Orthorhombic Hf2ZnO from first principles

Hf2ZnO was built from Ti2ZnO (Cmcm; itself a constructed crystal) by replacing Ti by Hf.

How was it computed?
Our DFT code relaxed the cell in r2SCAN, with our DFT code's soft PAW datasets, plane waves to 500 eV, Gaussian smearing of 0.1 eV. A copy was also relaxed with the hybrid HSE06 (our DFT code) and the machine-learned potential SevenNet-l3i5.

Computing times, on virtual CPUs of a shared Intel Xeon server
Method | k-points | One run
r2SCAN (our DFT code) | 13×9×13 | 3.8 min on 2 CPUs
r2SCAN (VASP) | 13×9×13 | not given
r2SCAN (our DFT code, second run) | 13×9×13 | 3 min on 2 CPUs
HSE06 (our DFT code) | 11×7×11 | 1.7 min on 16 CPUs
SevenNet-l3i5 | n/a | under 1 s on 1 CPU
One run is the wall time to compute the 8-atom cell from scratch, at fixed geometry with those k-points, plus any analysis of its bands, orbitals and charges, which differs between methods.

HSE06 tends to make a metal's bands too wide and its moments too large, so a GGA is often nearer to measurement. The density of states is a broadened average over interpolated bands, and can be 20% or more from the value at the Fermi level itself.

Where are the atoms?
The crystal is orthorhombic (Cmcm). Its primitive cell in extended XYZ format, in Å:
8
Lattice="3.1662 0 0 0 0 4.2977 1.5831 -8.7614 0" pbc="T T T"
O 3.166 -5.227 3.223
O 1.583 -3.535 1.074
Hf 1.583 -6.98 3.223
Hf 3.166 -1.781 1.074
Hf 1.583 -3.502 3.223
Hf 3.166 -5.259 1.074
Zn 1.583 -0.705 3.223
Zn 3.166 -8.057 1.074

What does the calculation predict?
Method | Formation energy (eV/atom) | Volume per atom (Å³) | Bulk modulus (GPa) | Density of states at E_F (states/eV per atom)
r2SCAN | −1.329 | 14.90 | n/a | 0.46
HSE06 | −1.224 | 15.10 | n/a | 0.37
SevenNet-l3i5 | n/a | 15.34 | 124 | n/a

It has no band gap in r2SCAN, and the states at the Fermi level are mainly Hf d. It has none in HSE06 either.

What is known of its stability?
At 0 K, SevenNet-l3i5 finds a vibration that is very soft or unstable.